Relaxed structures: P42/mnm ZnF2(100) on Pca21 Bi2MoO6(100)

6 cells of ZnF2(100) on 1 of Bi2MoO6(100), with [01-1] along [001]; the film is strained by +4.5% and −3.7% in the plane and −0.3% along its normal. The learned potential PET-MAD placed the film on the substrate, for up to three pairs of terminations. DFT then relaxed up to 6 Å on each side of the interface, with the rest of the substrate held and the rest of the film rigid, and the same atoms of each slab alone.

The interface (28 Bi, 96 F, 14 Mo, 84 O and 48 Zn atoms), relaxed in r2SCAN+rVV10:
270
Lattice="5.4732 0 0 0 16.1837 0 0 0 51.2" pbc="T T F"
O 1.624 3.781 6.586
O 3.43 8.178 6.693
O 3.705 16.052 6.784
O 3.981 12.137 6.965
O 3.804 5.355 7.296
O 0.824 13.597 7.267
Bi 5.026 7.144 7.426
Bi 5.065 1.064 7.829
Mo 2.658 4.096 7.898
O 0.509 10.443 7.853
Mo 5.419 12.181 7.917
Bi 2.826 14.689 8.115
Bi 2.803 9.565 8.201
O 3.338 2.436 8.294
O 1.557 4.737 9.133
O 1.487 16.095 9.117
O 4.358 8.046 9.246
O 1.954 12.257 9.226
O 1.628 8.136 9.338
O 4.222 16.116 9.435
O 4.722 12.564 9.546
O 4.208 4.489 9.783
O 0.53 2.418 10.152
O 3.418 10.359 10.438
Bi 2.562 1.271 10.514
Bi 0.109 9.263 10.65
Mo 2.841 12.104 10.725
Mo 0.1 4.115 10.782
Bi 2.722 6.794 10.78
Bi 5.439 14.885 10.895
O 3.192 13.905 11.103
O 0.62 5.869 11.197
O 2.038 3.732 11.867
O 1.507 11.815 11.851
O 1.528 0.029 12.01
O 4.361 8.111 12.032
O 4.282 0.02 12.15
O 1.613 8.12 12.139
O 4.769 3.781 12.338
O 4.203 11.854 12.435
O 0.512 13.889 13.096
O 3.339 5.826 13.166
Mo 2.839 4.055 13.42
Bi 0.076 6.828 13.373
Bi 2.755 14.916 13.354
Mo 0.102 12.129 13.515
Bi 0.018 1.268 13.581
Bi 2.813 9.356 13.563
O 3.249 2.294 13.84
O 0.602 10.358 13.77
O 1.467 4.33 14.501
O 2.032 12.403 14.598
O 4.35 8.064 14.797
O 1.545 16.163 14.786
O 1.613 8.064 14.876
O 4.282 16.163 14.887
O 4.769 12.403 15.075
O 4.203 4.33 15.172
O 0.512 2.294 15.833
O 3.339 10.358 15.903
Bi 2.755 1.268 16.091
Bi 0.076 9.356 16.11
Mo 2.839 12.129 16.157
Mo 0.102 4.055 16.252
Bi 2.813 6.828 16.3
Bi 0.018 14.916 16.319
O 0.602 5.826 16.507
O 3.249 13.889 16.577
O 1.467 11.854 17.238
O 2.032 3.781 17.335
O 1.545 0.02 17.523
O 4.35 8.12 17.534
O 4.282 0.02 17.624
O 1.613 8.12 17.613
O 4.769 3.781 17.812
O 4.203 11.854 17.909
O 3.339 5.826 18.64
O 0.512 13.889 18.57
Bi 0.076 6.828 18.847
Bi 2.755 14.916 18.828
Mo 2.839 4.055 18.895
Bi 2.813 9.356 19.037
Mo 0.102 12.129 18.99
Bi 0.018 1.268 19.056
O 0.602 10.358 19.244
O 3.249 2.294 19.314
O 1.467 4.33 19.975
O 2.032 12.403 20.072
O 1.589 0.016 20.206
O 4.332 8.05 20.293
O 1.612 8.066 20.341
O 4.369 0.016 20.428
O 4.783 12.37 20.549
O 4.231 4.36 20.722
O 0.664 2.267 21.278
Bi 2.699 1.314 21.545
Bi 0.035 9.355 21.635
O 3.252 10.487 21.65
Mo 2.831 12.289 21.644
Bi 2.853 6.814 21.745
O 3.283 14.11 21.727
Bi 5.44 14.886 21.752
Mo 0.025 3.902 21.879
O 0.734 5.476 22.418
O 1.528 12.386 22.807
O 1.583 0.007 22.936
O 1.491 8.019 23.004
O 4.207 8.128 23.006
O 4.598 3.31 23.228
O 4.27 12.381 23.331
O 1.913 3.112 23.521
O 4.509 15.834 23.512
O 3.412 5.576 23.889
O 0.525 10.272 24.015
Bi 2.752 14.74 24.195
Bi 2.661 9.389 24.356
Bi 0.175 6.967 24.531
Bi 0.447 1.153 24.646
Mo 5.304 11.824 24.649
Mo 2.669 4.202 24.724
O 0.629 13.287 25.313
O 1.116 4.935 25.406
O 2.023 0.05 25.548
O 1.809 7.991 25.641
O 3.627 3.186 25.793
O 4.063 11.282 25.789
F 4.459 8.477 26.021
F 4.676 0.425 26.412
F 1.126 11.026 26.392
F 0.919 2.602 26.508
F 3.083 13.903 26.467
F 3.257 5.635 26.593
Zn 2.916 7.526 27.185
Zn 1.345 13.02 27.181
Zn 1.226 4.818 27.322
Zn 2.877 15.807 27.271
Zn 4.617 2.347 27.366
Zn 4.826 10.38 27.37
F 1.224 6.685 28.101
F 3.184 9.47 28.086
F 1.245 14.856 28.109
F 3.056 1.424 28.183
F 5.038 4.155 28.212
F 5.134 12.248 28.194
F 2.358 12.167 28.641
F 2.282 4.052 28.726
F 0.457 9.439 28.651
F 0.285 1.451 28.822
F 3.998 6.895 28.751
F 3.973 14.983 28.752
Zn 3.883 4.968 29.596
Zn 0.235 7.606 29.59
Zn 2.106 10.307 29.563
Zn 3.928 13.06 29.559
Zn 0.192 15.729 29.565
Zn 2.009 2.197 29.653
F 3.753 11.114 30.447
F 1.871 0.322 30.482
F 3.704 3.054 30.499
F 0.051 5.76 30.501
F 1.9 8.427 30.457
F 0.063 13.864 30.5
F 0.97 3.075 31.047
F 2.78 5.758 31.014
F 4.634 8.45 31.028
F 0.989 11.136 30.983
F 2.803 13.817 31.015
F 4.618 0.352 31.053
Zn 4.8 2.233 31.92
Zn 1.152 4.93 31.92
Zn 2.976 7.628 31.92
Zn 4.8 10.325 31.92
Zn 1.152 13.022 31.92
Zn 2.976 15.719 31.92
F 3.175 1.393 32.85
F 4.999 4.091 32.85
F 1.351 6.788 32.85
F 3.175 9.485 32.85
F 4.999 12.182 32.85
F 1.351 14.88 32.85
F 0.437 1.393 33.328
F 2.261 4.091 33.328
F 4.086 6.788 33.328
F 0.437 9.485 33.328
F 2.261 12.183 33.328
F 4.086 14.88 33.328
Zn 2.064 2.234 34.255
Zn 3.889 4.931 34.255
Zn 0.24 7.628 34.255
Zn 2.064 10.326 34.255
Zn 3.889 13.023 34.255
Zn 0.24 15.72 34.255
F 1.863 0.377 35.185
F 3.688 3.075 35.185
F 0.039 5.772 35.185
F 1.863 8.469 35.185
F 3.688 11.166 35.185
F 0.039 13.864 35.185
F 4.601 0.376 35.66
F 0.953 3.074 35.66
F 2.777 5.771 35.66
F 4.601 8.468 35.66
F 0.953 11.166 35.66
F 2.777 13.863 35.66
Zn 4.8 2.233 36.589
Zn 1.152 4.93 36.589
Zn 2.976 7.628 36.589
Zn 4.8 10.325 36.589
Zn 1.152 13.022 36.589
Zn 2.976 15.719 36.589
F 3.175 1.393 37.519
F 4.999 4.091 37.519
F 1.351 6.788 37.519
F 3.175 9.485 37.519
F 4.999 12.182 37.519
F 1.351 14.88 37.519
F 0.437 1.393 37.996
F 2.261 4.091 37.996
F 4.086 6.788 37.996
F 0.437 9.485 37.996
F 2.261 12.183 37.996
F 4.086 14.88 37.996
Zn 2.064 2.234 38.923
Zn 3.889 4.931 38.923
Zn 0.24 7.628 38.923
Zn 2.064 10.326 38.923
Zn 3.889 13.023 38.923
Zn 0.24 15.72 38.923
F 1.887 0.355 39.821
F 3.711 3.053 39.821
F 0.062 5.75 39.821
F 1.887 8.447 39.821
F 3.711 11.145 39.821
F 0.062 13.842 39.821
F 4.627 0.355 40.363
F 0.978 3.053 40.363
F 2.803 5.75 40.363
F 4.627 8.447 40.363
F 0.978 11.145 40.363
F 2.803 13.842 40.363
Zn 4.793 2.231 41.258
Zn 1.145 4.929 41.258
Zn 2.969 7.626 41.258
Zn 4.793 10.323 41.258
Zn 1.145 13.021 41.258
Zn 2.969 15.718 41.258
F 3.108 1.427 42.126
F 4.933 4.124 42.126
F 1.284 6.822 42.126
F 3.108 9.519 42.126
F 4.933 12.216 42.126
F 1.284 14.913 42.126
F 0.34 1.493 42.767
F 2.164 4.191 42.767
F 3.989 6.888 42.767
F 0.34 9.585 42.767
F 2.164 12.283 42.767
F 3.989 14.98 42.767
Zn 2.061 2.117 43.648
Zn 3.885 4.814 43.648
Zn 0.236 7.512 43.648
Zn 2.061 10.209 43.648
Zn 3.885 12.906 43.648
Zn 0.236 15.604 43.648
F 1.594 0.425 44.574
F 3.418 3.122 44.574
F 5.243 5.819 44.574
F 1.594 8.517 44.574
F 3.418 11.214 44.574
F 5.243 13.911 44.574

The strained slab of P42/mnm ZnF2(100) alone (96 F and 48 Zn atoms), relaxed in r2SCAN+rVV10:
144
Lattice="5.4732 0 0 0 16.1837 0 0 0 32" pbc="T T F"
F 4.298 0.399 6.858
F 0.649 3.097 6.857
F 2.473 5.794 6.857
F 4.297 8.491 6.858
F 0.649 11.188 6.858
F 2.473 13.886 6.858
Zn 4.782 2.09 7.779
Zn 1.133 4.787 7.779
Zn 2.957 7.484 7.779
Zn 4.782 10.181 7.779
Zn 1.132 12.879 7.779
Zn 2.957 15.575 7.78
F 3.058 1.556 8.64
F 4.882 4.254 8.64
F 1.233 6.951 8.64
F 3.058 9.648 8.64
F 4.882 12.345 8.639
F 1.234 15.043 8.64
F 0.354 1.46 9.316
F 2.179 4.157 9.316
F 4.004 6.855 9.316
F 0.355 9.552 9.317
F 2.179 12.249 9.315
F 4.004 14.947 9.317
Zn 2.055 2.255 10.174
Zn 3.88 4.952 10.174
Zn 0.231 7.65 10.174
Zn 2.055 10.347 10.174
Zn 3.879 13.044 10.174
Zn 0.231 15.742 10.174
F 1.893 0.38 11.059
F 3.716 3.077 11.059
F 0.067 5.775 11.06
F 1.892 8.472 11.059
F 3.717 11.169 11.059
F 0.067 13.867 11.059
F 4.621 0.376 11.609
F 0.973 3.074 11.61
F 2.797 5.771 11.61
F 4.621 8.468 11.609
F 0.972 11.165 11.61
F 2.797 13.863 11.609
Zn 4.796 2.256 12.501
Zn 1.147 4.953 12.501
Zn 2.971 7.65 12.501
Zn 4.796 10.348 12.501
Zn 1.147 13.045 12.501
Zn 2.971 15.742 12.501
F 3.17 1.416 13.43
F 4.995 4.113 13.43
F 1.346 6.811 13.43
F 3.17 9.508 13.43
F 4.995 12.205 13.43
F 1.346 14.902 13.43
F 0.432 1.416 13.908
F 2.257 4.113 13.908
F 4.081 6.811 13.908
F 0.432 9.508 13.908
F 2.257 12.205 13.908
F 4.081 14.903 13.908
Zn 2.059 2.257 14.835
Zn 3.884 4.954 14.835
Zn 0.235 7.651 14.835
Zn 2.059 10.348 14.835
Zn 3.884 13.046 14.835
Zn 0.235 15.743 14.835
F 1.859 0.4 15.765
F 3.683 3.097 15.765
F 0.034 5.795 15.765
F 1.859 8.492 15.765
F 3.683 11.189 15.765
F 0.034 13.886 15.765
F 4.597 0.399 16.24
F 0.948 3.096 16.24
F 2.772 5.794 16.24
F 4.597 8.491 16.24
F 0.948 11.188 16.24
F 2.772 13.886 16.24
Zn 4.796 2.256 17.169
Zn 1.147 4.953 17.169
Zn 2.971 7.65 17.169
Zn 4.796 10.348 17.169
Zn 1.147 13.045 17.169
Zn 2.971 15.742 17.169
F 3.17 1.416 18.099
F 4.995 4.113 18.099
F 1.346 6.811 18.099
F 3.17 9.508 18.099
F 4.995 12.205 18.099
F 1.346 14.902 18.099
F 0.432 1.416 18.576
F 2.257 4.113 18.576
F 4.081 6.811 18.576
F 0.432 9.508 18.576
F 2.257 12.205 18.576
F 4.081 14.903 18.576
Zn 2.059 2.257 19.504
Zn 3.884 4.954 19.504
Zn 0.235 7.651 19.504
Zn 2.059 10.348 19.504
Zn 3.884 13.046 19.504
Zn 0.235 15.743 19.504
F 1.882 0.378 20.401
F 3.706 3.075 20.401
F 0.058 5.773 20.401
F 1.882 8.47 20.401
F 3.706 11.167 20.401
F 0.058 13.864 20.401
F 4.623 0.378 20.943
F 0.974 3.075 20.943
F 2.798 5.773 20.943
F 4.623 8.47 20.943
F 0.974 11.167 20.943
F 2.798 13.864 20.943
Zn 4.789 2.254 21.838
Zn 1.14 4.951 21.838
Zn 2.964 7.649 21.838
Zn 4.789 10.346 21.838
Zn 1.14 13.043 21.838
Zn 2.964 15.74 21.838
F 3.103 1.45 22.706
F 4.928 4.147 22.706
F 1.279 6.844 22.706
F 3.103 9.541 22.706
F 4.928 12.239 22.706
F 1.279 14.936 22.706
F 0.335 1.516 23.348
F 2.16 4.213 23.348
F 3.984 6.911 23.348
F 0.335 9.608 23.348
F 2.16 12.305 23.348
F 3.984 15.002 23.348
Zn 2.056 2.14 24.228
Zn 3.88 4.837 24.228
Zn 0.231 7.535 24.228
Zn 2.056 10.232 24.228
Zn 3.88 12.929 24.228
Zn 0.231 15.626 24.228
F 1.589 0.448 25.155
F 3.413 3.145 25.155
F 5.238 5.842 25.155
F 1.589 8.539 25.155
F 3.413 11.237 25.155
F 5.238 13.934 25.155

The interface (28 Bi, 96 F, 14 Mo, 84 O and 48 Zn atoms), relaxed in r2SCAN+rVV10:
270
Lattice="5.4732 0 0 0 16.1837 0 0 0 51.2" pbc="T T F"
O 1.388 3.936 6.538
O 3.586 8.004 6.619
O 0.902 16.088 6.651
O 3.848 11.896 7.001
O 0.733 13.335 6.954
O 3.807 5.182 7.232
Bi 5.079 6.893 7.446
Bi 2.241 14.816 7.518
Mo 2.512 4.048 7.817
Mo 5.298 12.094 7.905
Bi 0.128 1.257 8.108
Bi 2.868 9.384 8.113
O 0.443 10.417 8.081
O 2.944 2.338 8.155
O 1.526 4.748 9.138
O 4.346 7.994 9.199
O 1.915 12.646 9.156
O 1.549 16.076 9.219
O 1.623 8.059 9.318
O 4.31 16.15 9.275
O 4.697 12.695 9.48
O 4.221 4.329 9.695
O 0.606 2.365 10.196
O 3.387 10.49 10.192
Bi 2.805 1.182 10.536
Bi 0.122 9.237 10.576
Mo 2.813 12.214 10.605
Mo 0.114 4.093 10.733
Bi 2.712 6.739 10.775
Bi 5.445 14.879 10.805
O 3.238 13.934 11.147
O 0.563 5.871 11.151
O 1.498 11.825 11.723
O 2.051 3.772 11.811
O 1.563 0.031 11.975
O 4.346 8.113 11.977
O 4.282 0.02 12.097
O 1.613 8.12 12.086
O 4.769 3.781 12.285
O 4.203 11.854 12.382
O 0.512 13.889 13.043
O 3.339 5.826 13.113
Bi 0.076 6.828 13.32
Bi 2.755 14.916 13.301
Mo 2.839 4.055 13.367
Bi 0.018 1.268 13.529
Bi 2.813 9.356 13.51
Mo 0.102 12.129 13.463
O 0.602 10.358 13.717
O 3.249 2.294 13.787
O 1.467 4.33 14.448
O 2.032 12.403 14.545
O 4.35 8.064 14.744
O 1.545 16.163 14.733
O 1.613 8.064 14.823
O 4.282 16.163 14.834
O 4.769 12.403 15.022
O 4.203 4.33 15.119
O 0.512 2.294 15.78
O 3.339 10.358 15.85
Bi 2.755 1.268 16.038
Bi 0.076 9.356 16.057
Mo 2.839 12.129 16.105
Mo 0.102 4.055 16.2
Bi 2.813 6.828 16.247
Bi 0.018 14.916 16.266
O 0.602 5.826 16.454
O 3.249 13.889 16.524
O 1.467 11.854 17.185
O 2.032 3.781 17.282
O 1.545 0.02 17.47
O 4.35 8.12 17.481
O 4.282 0.02 17.571
O 1.613 8.12 17.56
O 4.769 3.781 17.759
O 4.203 11.854 17.856
O 0.512 13.889 18.517
O 3.339 5.826 18.587
Mo 2.839 4.055 18.842
Bi 0.076 6.828 18.794
Bi 2.755 14.916 18.776
Mo 0.102 12.129 18.937
Bi 0.018 1.268 19.003
Bi 2.813 9.356 18.984
O 0.602 10.358 19.191
O 3.249 2.294 19.261
O 1.467 4.33 19.922
O 2.032 12.403 20.019
O 4.345 8.098 20.23
O 1.553 16.166 20.213
O 4.327 0.015 20.334
O 1.619 8.047 20.252
O 4.775 12.341 20.498
O 4.235 4.364 20.597
O 0.568 2.278 21.234
Bi 0.166 9.392 21.518
Bi 2.627 1.274 21.58
Bi 2.963 6.816 21.633
Mo 2.802 12.33 21.616
O 3.216 10.521 21.696
O 3.316 14.085 21.73
Bi 5.44 14.977 21.714
Mo 0.013 3.954 21.784
O 0.681 5.602 22.173
O 1.711 8.14 22.824
O 1.479 12.49 22.755
O 4.426 8.119 22.935
O 1.435 0.098 23.038
O 4.485 3.502 23.15
O 4.225 16.049 23.172
O 1.731 3.382 23.328
O 4.256 12.35 23.503
O 3.139 5.774 23.85
O 0.782 10.314 23.835
Bi 2.878 9.518 24.147
Bi 0.431 7.021 24.3
Bi 2.658 14.956 24.275
Mo 2.517 4.303 24.618
Mo 0.051 11.803 24.611
Bi 4.937 1.379 24.732
O 0.806 13.207 25.403
O 1.992 8.129 25.454
O 3.22 0.33 25.619
O 3.503 3.062 25.572
O 1.185 4.917 25.587
F 0.479 15.793 25.795
O 4.618 10.963 25.861
F 1.909 10.852 26.174
F 5.016 7.872 26.253
F 3.668 13.58 26.313
F 0.864 2.166 26.361
F 3.775 5.422 26.448
Zn 5.424 14.207 27.044
Zn 1.983 0.731 27.115
Zn 1.641 8.93 27.149
Zn 3.442 11.699 27.21
Zn 5.327 6.199 27.335
Zn 3.726 3.587 27.401
F 1.578 15.094 27.979
F 3.488 1.722 28.095
F 1.481 7.022 28.091
F 3.257 9.738 28.116
F 5.355 4.337 28.171
F 5.165 12.506 28.163
F 4.329 15.188 28.511
F 0.56 9.746 28.551
F 2.52 4.318 28.728
F 2.42 12.464 28.655
F 0.83 1.492 28.788
F 4.255 7.017 28.774
Zn 4.556 0.786 29.515
Zn 4.421 8.94 29.515
Zn 2.682 14.351 29.486
Zn 0.893 3.411 29.565
Zn 2.583 6.244 29.588
Zn 0.784 11.649 29.553
F 2.852 0.013 30.406
F 4.649 2.7 30.414
F 2.78 8.119 30.439
F 4.641 10.795 30.437
F 1.034 13.541 30.445
F 0.988 5.38 30.454
F 3.764 13.496 30.923
F 0.089 0.002 31.007
F 1.923 2.7 31.035
F 3.716 5.409 30.999
F 0.071 8.121 30.96
F 1.905 10.81 30.95
Zn 1.737 0.832 31.869
Zn 3.561 3.529 31.869
Zn 5.386 6.226 31.869
Zn 1.737 8.923 31.869
Zn 3.561 11.621 31.869
Zn 5.386 14.318 31.869
F 3.363 1.671 32.799
F 5.187 4.369 32.799
F 1.538 7.066 32.799
F 3.363 9.763 32.799
F 5.187 12.46 32.799
F 1.538 15.158 32.799
F 0.627 1.671 33.276
F 2.452 4.368 33.276
F 4.276 7.066 33.276
F 0.627 9.763 33.276
F 2.452 12.46 33.276
F 4.276 15.158 33.276
Zn 4.473 0.831 34.203
Zn 0.824 3.528 34.203
Zn 2.649 6.225 34.203
Zn 4.473 8.922 34.203
Zn 0.824 11.62 34.203
Zn 2.649 14.317 34.203
F 4.674 2.687 35.133
F 1.025 5.385 35.133
F 2.849 8.082 35.133
F 4.674 10.779 35.133
F 1.025 13.476 35.133
F 2.849 16.174 35.133
F 1.936 2.688 35.608
F 3.76 5.385 35.608
F 0.112 8.083 35.608
F 1.936 10.78 35.608
F 3.76 13.477 35.608
F 0.112 16.175 35.608
Zn 1.737 0.832 36.538
Zn 3.561 3.529 36.538
Zn 5.386 6.226 36.538
Zn 1.737 8.923 36.538
Zn 3.561 11.621 36.538
Zn 5.386 14.318 36.538
F 3.363 1.671 37.467
F 5.187 4.369 37.467
F 1.538 7.066 37.467
F 3.363 9.763 37.467
F 5.187 12.46 37.467
F 1.538 15.158 37.467
F 0.627 1.671 37.945
F 2.452 4.368 37.945
F 4.276 7.066 37.945
F 0.627 9.763 37.945
F 2.452 12.46 37.945
F 4.276 15.158 37.945
Zn 4.473 0.831 38.872
Zn 0.824 3.528 38.872
Zn 2.649 6.225 38.872
Zn 4.473 8.922 38.872
Zn 0.824 11.62 38.872
Zn 2.649 14.317 38.872
F 2.826 0.012 39.769
F 4.651 2.709 39.769
F 1.002 5.406 39.769
F 2.826 8.104 39.769
F 4.651 10.801 39.769
F 1.002 13.498 39.769
F 0.086 0.012 40.312
F 1.91 2.709 40.312
F 3.735 5.406 40.312
F 0.086 8.104 40.312
F 1.91 10.801 40.312
F 3.735 13.498 40.312
Zn 1.744 0.833 41.206
Zn 3.569 3.53 41.206
Zn 5.393 6.228 41.206
Zn 1.744 8.925 41.206
Zn 3.569 11.622 41.206
Zn 5.393 14.32 41.206
F 3.429 1.637 42.074
F 5.254 4.335 42.074
F 1.605 7.032 42.074
F 3.429 9.729 42.074
F 5.254 12.427 42.074
F 1.605 15.124 42.074
F 0.724 1.571 42.716
F 2.549 4.268 42.716
F 4.373 6.966 42.716
F 0.724 9.663 42.716
F 2.549 12.36 42.716
F 4.373 15.057 42.716
Zn 4.477 0.947 43.597
Zn 0.828 3.644 43.597
Zn 2.652 6.342 43.597
Zn 4.477 9.039 43.597
Zn 0.828 11.736 43.597
Zn 2.652 14.434 43.597
F 4.944 2.64 44.523
F 1.295 5.337 44.523
F 3.119 8.034 44.523
F 4.944 10.732 44.523
F 1.295 13.429 44.523
F 3.119 16.126 44.523

The interface (28 Bi, 96 F, 14 Mo, 84 O and 48 Zn atoms), relaxed in r2SCAN+rVV10:
270
Lattice="5.4732 0 0 0 16.1837 0 0 0 53.76" pbc="T T F"
O 0.641 2.631 6.762
O 3.973 4.407 6.808
Bi 2.608 1.427 7.698
Mo 5.419 3.985 7.661
O 0.845 5.534 7.854
Bi 2.945 6.802 7.893
O 1.353 0.148 8.767
O 2.049 3.17 8.907
O 3.936 0.397 9.034
O 1.659 8 9.045
O 4.317 8.051 8.969
O 4.774 3.413 9.251
O 4.006 11.87 9.416
O 3.322 5.587 9.626
O 0.697 13.583 9.559
Bi 2.605 14.966 10.03
Bi 0.158 6.933 10.246
Bi 5.423 1.206 10.384
Mo 2.899 3.902 10.366
Bi 2.876 9.364 10.368
Mo 5.433 12.153 10.352
O 0.657 10.473 10.511
O 3.328 2.275 10.998
O 1.552 4.372 11.373
O 2 12.529 11.523
O 1.579 16.036 11.594
O 1.621 8.087 11.737
O 4.366 8.083 11.678
O 4.278 16.048 11.739
O 4.264 4.445 11.976
O 4.766 12.605 11.953
O 0.501 2.339 12.691
O 3.389 10.415 12.674
Bi 2.804 1.132 12.983
Bi 0.058 9.381 12.996
Mo 2.824 12.169 13.014
Mo 0.102 4.055 13.142
Bi 2.813 6.828 13.19
Bi 0.018 14.916 13.208
O 0.602 5.826 13.397
O 3.249 13.889 13.466
O 1.467 11.854 14.127
O 2.032 3.781 14.224
O 1.545 0.02 14.412
O 4.35 8.12 14.424
O 4.282 0.02 14.514
O 1.613 8.12 14.502
O 4.769 3.781 14.702
O 4.203 11.854 14.799
O 3.339 5.826 15.529
O 0.512 13.889 15.46
Bi 0.076 6.828 15.736
Bi 2.755 14.916 15.718
Mo 2.839 4.055 15.784
Bi 0.018 1.268 15.945
Bi 2.813 9.356 15.927
Mo 0.102 12.129 15.879
O 0.602 10.358 16.134
O 3.249 2.294 16.204
O 1.467 4.33 16.865
O 2.032 12.403 16.962
O 1.545 16.163 17.15
O 1.613 8.064 17.24
O 4.35 8.064 17.161
O 4.282 16.163 17.251
O 4.769 12.403 17.439
O 4.203 4.33 17.536
O 0.512 2.294 18.197
O 3.339 10.358 18.267
Bi 2.755 1.268 18.455
Bi 0.076 9.356 18.474
Mo 2.839 12.129 18.521
Mo 0.102 4.055 18.616
Bi 2.813 6.828 18.664
Bi 0.018 14.916 18.683
O 0.602 5.826 18.871
O 3.249 13.889 18.941
O 1.467 11.854 19.602
O 2.032 3.781 19.699
O 1.545 0.02 19.887
O 4.35 8.12 19.898
O 4.282 0.02 19.988
O 1.613 8.12 19.977
O 4.769 3.781 20.176
O 4.203 11.854 20.273
O 0.512 13.889 20.934
O 3.339 5.826 21.004
Bi 0.013 6.811 21.182
Bi 2.705 14.794 21.191
Mo 2.803 4.041 21.277
Bi 0.052 1.095 21.419
Bi 2.761 9.367 21.389
Mo 0.087 12.146 21.383
O 3.232 2.324 21.714
O 0.629 10.391 21.701
O 1.462 4.408 22.367
O 2.016 12.564 22.459
O 1.599 8.107 22.738
O 4.323 8.079 22.657
O 1.545 15.983 22.7
O 4.314 15.98 22.791
O 4.718 12.475 22.864
O 4.188 4.371 23.065
O 0.655 2.281 23.566
Bi 0.081 9.337 24.019
O 3.366 10.437 23.962
Bi 2.776 1.066 24.064
Mo 5.436 3.804 24.149
Bi 2.828 6.882 24.101
Mo 2.668 12.111 24.084
Bi 5.409 14.849 24.308
O 0.686 5.353 24.828
O 3.446 13.51 24.859
O 1.224 11.861 25.001
O 4.324 7.94 25.328
O 1.362 0.132 25.429
O 1.502 7.942 25.434
O 4.227 0.031 25.511
O 4.509 3.084 25.487
O 1.76 3.017 26.056
O 3.341 5.426 26.3
Bi 0.129 6.745 26.466
Bi 0.103 1.21 26.72
Mo 2.747 4.005 27.162
O 3.99 2.981 27.995
O 1.6 4.656 28.342
F 1.926 1.468 28.408
F 4.301 12.81 28.72
F 0.495 15.429 28.692
F 0.831 7.657 28.777
F 2.595 10.184 28.755
F 4.28 5.299 29.096
Zn 0.588 5.764 29.695
Zn 3.946 11.182 29.697
Zn 0.186 13.803 29.664
Zn 2.02 0.226 29.78
Zn 4.108 3.228 29.844
Zn 2.242 8.557 29.759
F 3.791 1.217 30.516
F 4.014 9.256 30.542
F 0.266 11.935 30.537
F 2.025 14.575 30.515
F 2.206 6.669 30.606
F 0.276 3.86 30.703
F 1.068 1.162 31.224
F 2.959 3.892 31.241
F 1.202 9.318 31.248
F 2.962 11.976 31.22
F 4.722 14.689 31.172
F 4.981 6.595 31.287
Zn 4.86 0.417 32.044
Zn 3.231 5.813 32.035
Zn 4.992 8.467 32.074
Zn 1.272 11.192 32.088
Zn 3.088 13.866 32.068
Zn 1.296 3.106 32.156
F 5.086 10.383 32.949
F 1.429 13.082 32.938
F 3.217 15.773 32.911
F 5.079 2.266 32.968
F 1.522 4.999 32.995
F 3.311 7.69 32.965
F 2.377 2.255 33.526
F 4.233 4.953 33.5
F 2.359 10.395 33.538
F 4.186 13.08 33.513
F 0.512 15.768 33.501
F 0.55 7.696 33.566
Zn 2.199 0.397 34.408
Zn 4.024 3.094 34.408
Zn 0.375 5.792 34.408
Zn 2.199 8.489 34.408
Zn 4.024 11.186 34.408
Zn 0.375 13.884 34.408
F 3.825 1.237 35.337
F 0.176 3.934 35.337
F 2.001 6.631 35.337
F 3.825 9.329 35.337
F 0.176 12.026 35.337
F 2.001 14.723 35.337
F 1.09 1.237 35.815
F 2.914 3.934 35.815
F 4.739 6.631 35.815
F 1.09 9.328 35.815
F 2.914 12.026 35.815
F 4.739 14.723 35.815
Zn 4.936 0.396 36.742
Zn 1.287 3.093 36.742
Zn 3.111 5.791 36.742
Zn 4.936 8.488 36.742
Zn 1.287 11.185 36.742
Zn 3.111 13.883 36.742
F 5.136 2.253 37.672
F 1.488 4.95 37.672
F 3.312 7.647 37.672
F 5.136 10.345 37.672
F 1.488 13.042 37.672
F 3.312 15.739 37.672
F 2.398 2.253 38.147
F 4.223 4.951 38.147
F 0.574 7.648 38.147
F 2.398 10.345 38.147
F 4.223 13.043 38.147
F 0.574 15.74 38.147
Zn 2.199 0.397 39.076
Zn 4.024 3.094 39.076
Zn 0.375 5.792 39.076
Zn 2.199 8.489 39.076
Zn 4.024 11.186 39.076
Zn 0.375 13.884 39.076
F 3.825 1.237 40.006
F 0.176 3.934 40.006
F 2.001 6.631 40.006
F 3.825 9.329 40.006
F 0.176 12.026 40.006
F 2.001 14.723 40.006
F 1.09 1.237 40.483
F 2.914 3.934 40.483
F 4.739 6.631 40.483
F 1.09 9.328 40.483
F 2.914 12.026 40.483
F 4.739 14.723 40.483
Zn 4.936 0.396 41.411
Zn 1.287 3.093 41.411
Zn 3.111 5.791 41.411
Zn 4.936 8.488 41.411
Zn 1.287 11.185 41.411
Zn 3.111 13.883 41.411
F 5.113 2.275 42.308
F 1.464 4.972 42.308
F 3.289 7.669 42.308
F 5.113 10.366 42.308
F 1.464 13.064 42.308
F 3.289 15.761 42.308
F 2.373 2.275 42.85
F 4.197 4.972 42.85
F 0.548 7.669 42.85
F 2.373 10.367 42.85
F 4.197 13.064 42.85
F 0.548 15.761 42.85
Zn 2.207 0.399 43.745
Zn 4.031 3.096 43.745
Zn 0.382 5.793 43.745
Zn 2.207 8.491 43.745
Zn 4.031 11.188 43.745
Zn 0.382 13.885 43.745
F 3.892 1.203 44.613
F 0.243 3.9 44.613
F 2.067 6.598 44.613
F 3.892 9.295 44.613
F 0.243 11.992 44.613
F 2.067 14.69 44.613
F 1.187 1.137 45.255
F 3.011 3.834 45.255
F 4.836 6.531 45.255
F 1.187 9.228 45.255
F 3.011 11.926 45.255
F 4.836 14.623 45.255
Zn 4.939 0.513 46.135
Zn 1.29 3.21 46.135
Zn 3.115 5.907 46.135
Zn 4.939 8.605 46.135
Zn 1.29 11.302 46.135
Zn 3.115 13.999 46.135
F 5.406 2.205 47.062
F 1.757 4.902 47.062
F 3.582 7.6 47.062
F 5.406 10.297 47.062
F 1.757 12.994 47.062
F 3.582 15.692 47.062
